Relaxed surfaces of O3Sc4Mg4 (F-43m)

Miller indices refer to the conventional cell with roughly a = 9.4 Å. A slab's termination, or an adsorbate's site, needn't be the most stable one. Unless it was free, the lattice is the bulk crystal's, which may come from another functional.

A (110) slab (16 Mg, 12 O and 16 Sc atoms, net moment 4.6 μB), relaxed in r2SCAN+rVV10 with the first 22 atoms held:
44
Lattice="6.7102 0 0 0 9.4897 0 0 0 26.6985" pbc="T T F"
O 3.355 0 10.805
Mg 1.733 1.147 10.805
Mg 4.977 1.147 10.805
O 3.355 4.745 10.805
Sc 1.693 5.92 10.805
Sc 5.018 5.92 10.805
O 0 7.117 10.805
Mg 3.355 8.343 12.427
Mg 0 3.598 12.538
Sc 3.355 3.569 12.468
Sc 0 8.314 12.498
O 0 0 14.16
Sc 1.662 1.176 14.16
Sc 5.048 1.176 14.16
O 3.355 2.372 14.16
O 0 4.745 14.16
Mg 1.622 5.892 14.16
Mg 5.088 5.892 14.16
Mg 0 3.598 15.782
Sc 0 8.314 15.823
Sc 3.355 3.569 15.853
Mg 3.355 8.343 15.893
O 0 0.187 7.368
Sc 1.646 1.237 7.616
Sc 5.064 1.237 7.616
O 3.355 2.237 7.555
O 0 6.696 7.553
Mg 1.698 5.805 7.651
Mg 5.012 5.805 7.651
Sc 0 8.17 8.798
Sc 3.355 3.59 9.077
Mg 3.355 8.356 9.206
Mg 0 3.471 9.311
Mg 1.668 1.105 17.408
Mg 5.042 1.105 17.408
O 0 7.066 17.523
Sc 1.714 5.903 17.575
Sc 4.996 5.903 17.575
O 3.355 4.696 17.698
O 3.355 1.078 18.672
Mg 0 3.405 18.848
Sc 3.355 3.032 18.915
Sc 0 8.336 19
Mg 3.355 8.561 18.977

A (111) slab (8 Mg, 6 O and 8 Sc atoms, net moment 0.3 μB), relaxed in r2SCAN+rVV10 with the first 11 atoms held:
22
Lattice="6.7102 0 0 -3.3551 5.8112 0 0 0 23.8217" pbc="T T F"
O 0 3.874 9.523
Mg 0 0 10.14
Sc 3.355 0.017 10.214
Sc 1.693 2.897 10.214
Sc 5.018 2.897 10.214
O 3.355 1.937 10.893
Sc 3.355 1.937 12.929
Mg 0 2.001 12.97
Mg -1.622 4.811 12.97
Mg 1.622 4.811 12.97
O 0 3.874 13.632
O 0 0 6.949
Mg 1.578 0.911 7.608
Mg 5.133 0.911 7.608
Sc 0 3.874 7.61
Mg 3.355 3.989 7.608
O 3.355 1.937 15.064
Mg 0 3.874 15.594
Sc 1.627 0.939 15.695
Sc 5.083 0.939 15.695
Sc 3.355 3.933 15.695
O 0 0 16.358

A (331) slab (20 Mg, 15 O and 20 Sc atoms, net moment 4.6 μB), relaxed in r2SCAN+rVV10 with the first 21 atoms held:
55
Lattice="6.7102 0 0 3.3551 14.6246 0 0 0 25.0321" pbc="T T F"
Sc 3.355 4.625 10.762
Mg 6.71 4.669 10.824
Sc 5.048 11.92 10.781
Sc 8.373 11.92 10.781
O 6.71 10.776 11.051
Mg 3.355 0.025 11.804
Sc 6.71 0.014 11.88
Mg 5.088 7.274 11.876
Mg 8.332 7.274 11.876
O 6.71 6.158 12.139
O 3.355 3.849 12.684
Sc 6.71 10.013 12.939
Sc 1.662 2.684 12.958
Sc 5.048 2.684 12.958
Mg 3.355 10.057 13.001
O 6.71 1.539 13.228
Mg 6.71 5.414 13.981
Sc 3.355 5.402 14.057
Mg 4.977 12.662 14.053
Mg 8.443 12.662 14.053
O 3.355 11.546 14.317
O 3.355 12.295 7.377
Mg 4.998 11.282 7.728
Mg 8.423 11.282 7.728
Sc 3.355 3.399 7.935
Mg 6.71 3.711 7.929
O 6.71 7.555 8.525
O 3.355 1.531 8.59
Sc 3.355 13.768 8.616
O 3.355 5.311 8.678
Sc 1.658 6.474 8.666
Sc 5.052 6.474 8.666
Mg 6.71 14.136 8.779
Sc 6.71 9.269 9.579
Mg 1.68 1.846 9.81
Mg 5.03 1.846 9.81
Mg 3.355 9.157 9.789
O 3.355 13.046 10.505
O 6.71 9.324 14.914
Mg 3.355 0.737 15.059
Sc 6.71 0.855 15.192
Sc 5.047 8.123 15.155
Sc 8.374 8.123 15.155
O 3.355 7.033 15.47
Mg 1.574 3.516 16.026
Mg 5.136 3.516 16.026
O 3.355 4.431 16.031
Mg 3.355 10.838 16.141
Sc 6.71 10.831 16.369
O 3.355 14.447 16.942
Sc 3.355 6.009 17.132
Mg 6.71 6.154 17.121
Sc 5.073 13.466 17.159
Sc 8.347 13.466 17.159
O 6.71 12.418 17.634

A (211) slab (24 Mg, 18 O and 24 Sc atoms, net moment 5.7 μB), relaxed in r2SCAN+rVV10 with the first 22 atoms held:
66
Lattice="6.7102 0 0 0 16.4367 0 0 0 25.5452" pbc="T T F"
Sc 1.662 6.158 11.324
Sc 5.048 6.158 11.324
Mg 1.622 14.359 11.348
Mg 5.088 14.359 11.348
Mg 3.355 3.402 12.22
O 0 1.37 12.284
Sc 0 3.443 12.284
O 0 5.479 12.284
Sc 3.355 11.636 12.267
Mg 0 11.711 12.284
O 0 13.697 12.284
Sc 1.693 0.679 13.261
Sc 5.018 0.679 13.261
Mg 1.733 8.881 13.285
Mg 4.977 8.881 13.285
O 3.355 0 14.221
Sc 0 6.158 14.204
Mg 3.355 6.232 14.221
O 3.355 8.218 14.221
O 3.355 12.328 14.221
Mg 0 14.359 14.157
Sc 3.355 14.401 14.221
O 0 7.75 7.225
O 0 15.962 7.379
Sc 1.742 0.417 7.689
Sc 4.969 0.417 7.689
Mg 1.619 8.625 7.68
Mg 5.091 8.625 7.68
O 3.355 3.95 8.44
Mg 0 6.305 8.529
O 0 12.288 8.542
Sc 0 14.252 8.481
Sc 3.355 5.831 8.576
Mg 3.355 14.312 8.697
Mg 1.713 3.28 9.35
Mg 4.997 3.28 9.35
Sc 1.659 11.52 9.363
Sc 5.051 11.52 9.363
Sc 3.355 8.848 10.262
O 3.355 10.897 10.327
Mg 3.355 0.569 10.44
Sc 0 0.768 10.355
O 3.355 6.774 10.373
Mg 0 8.927 10.532
Mg 1.589 3.401 15.158
Mg 5.121 3.401 15.158
Sc 1.666 11.586 15.171
Sc 5.044 11.586 15.171
O 0 2.486 16.047
Mg 0 0.552 16.095
Mg 3.355 8.826 16.081
O 0 6.84 16.23
Sc 0 8.88 16.184
O 0 10.926 16.191
Sc 3.355 0.449 16.27
O 3.355 14.865 16.362
Mg 1.566 14.243 16.936
Mg 5.145 14.243 16.936
Sc 1.749 6.129 17.169
Sc 4.961 6.129 17.169
Mg 0 3.518 17.695
O 3.355 1.578 17.833
Mg 3.355 11.488 17.856
Sc 3.355 3.471 17.951
Sc 0 11.711 17.969
O 3.355 5.528 18.149
